Relaxed point defects in Cu6Zn3Sn3Se4S8 (Cm)

Each is one defect in a periodic cell, named by the atoms that it adds and removes. Nearby atoms may have rearranged, and its site needn't be the most stable one. Unless it was free, the lattice is the bulk crystal's, which may come from another functional.

Pd in place of one Cu atom (Cu23PdS32Se16Sn12Zn12, charge +2, atomic moments summing to 0.8 μB), loosely relaxed in r2SCAN:
96
Lattice="7.7995 -7.7428 -0.0052 7.7995 7.7428 -0.0052 3.8983 0 16.5707" pbc="T T T"
Se 7.876 -3.877 1.28
S 11.665 -3.87 1.345
Se 4.006 -0.015 1.273
Se 11.755 -0.012 1.261
S 15.55 -0.004 1.347
Se 7.883 3.867 1.291
S 11.624 3.875 1.345
S 7.747 -0.004 1.369
Sn 5.815 -3.867 2.764
Zn 9.812 -3.846 2.782
Sn 1.954 -0.015 2.759
Zn 5.903 -0.021 2.828
Sn 9.734 -0.002 2.795
Zn 13.684 -0.033 2.768
Sn 5.836 3.864 2.799
Zn 9.797 3.887 2.826
S 9.843 -5.751 4.164
S 9.749 -1.992 4.244
S 13.644 -1.884 4.236
S 13.552 1.856 4.158
S 9.739 1.995 4.247
S 9.746 5.77 4.247
S 5.847 -1.903 4.25
S 5.857 1.871 4.253
Pd 7.8 -5.809 5.41
Cu 7.799 -1.958 5.44
Cu 3.9 -1.941 5.431
Cu 11.7 -1.939 5.427
Cu 3.916 1.934 5.433
Cu 7.802 1.932 5.435
Cu 11.684 1.931 5.426
Cu 7.794 5.818 5.442
Se 11.773 -3.867 6.892
Se 3.807 -0.002 6.872
Se 7.878 -0.014 6.89
Se 11.604 -0.005 6.876
Se 15.685 -0.025 6.935
Se 7.704 3.884 6.875
Se 11.784 3.872 6.886
Se 7.701 -3.839 6.957
Sn 5.832 -0.002 8.415
Sn 9.738 3.878 8.411
Sn 9.765 -3.856 8.464
Zn 13.647 -3.869 8.482
Zn 9.752 0.003 8.487
Sn 13.603 -0.004 8.454
Zn 17.584 0.007 8.502
Zn 13.627 3.875 8.522
S 9.756 -5.85 9.9
S 5.846 -1.965 9.901
S 13.641 -1.991 9.898
S 9.764 -1.868 9.909
S 9.743 1.9 9.874
S 5.859 1.978 9.877
S 13.645 1.98 9.901
S 9.75 5.851 9.888
Cu 11.712 -5.71 11.085
Cu 11.699 -2.041 11.123
Cu 7.797 -1.825 11.092
Cu 15.595 -1.845 11.086
Cu 7.795 1.829 11.093
Cu 15.595 1.827 11.09
Cu 11.681 2.038 11.087
Cu 11.689 5.707 11.098
Se 7.877 -3.868 12.411
Se 3.978 0.003 12.417
Se 11.777 0.009 12.417
Se 7.879 3.867 12.417
S 11.643 -3.884 12.462
S 7.741 0.005 12.466
S 15.542 -0.006 12.456
S 11.637 3.872 12.453
Zn 9.806 -3.881 13.938
Sn 13.621 -3.878 13.904
Zn 5.908 -0.004 13.941
Sn 9.72 -0.002 13.904
Zn 13.711 -0.006 13.935
Sn 17.52 -0.001 13.896
Zn 9.811 3.864 13.938
Sn 13.615 3.867 13.896
S 9.758 -1.991 15.345
S 5.853 -1.89 15.349
S 13.651 -1.891 15.348
S 13.649 1.882 15.344
S 9.759 5.753 15.345
S 9.751 -5.761 15.355
S 5.859 1.879 15.356
S 9.759 1.983 15.353
Cu 11.701 -5.929 16.54
Cu 7.8 -2.058 16.533
Cu 15.604 -2.06 16.526
Cu 11.702 1.813 16.55
Cu 15.591 2.049 16.543
Cu 11.703 5.912 16.545
Cu 11.698 -1.824 16.551
Cu 7.806 2.042 16.552
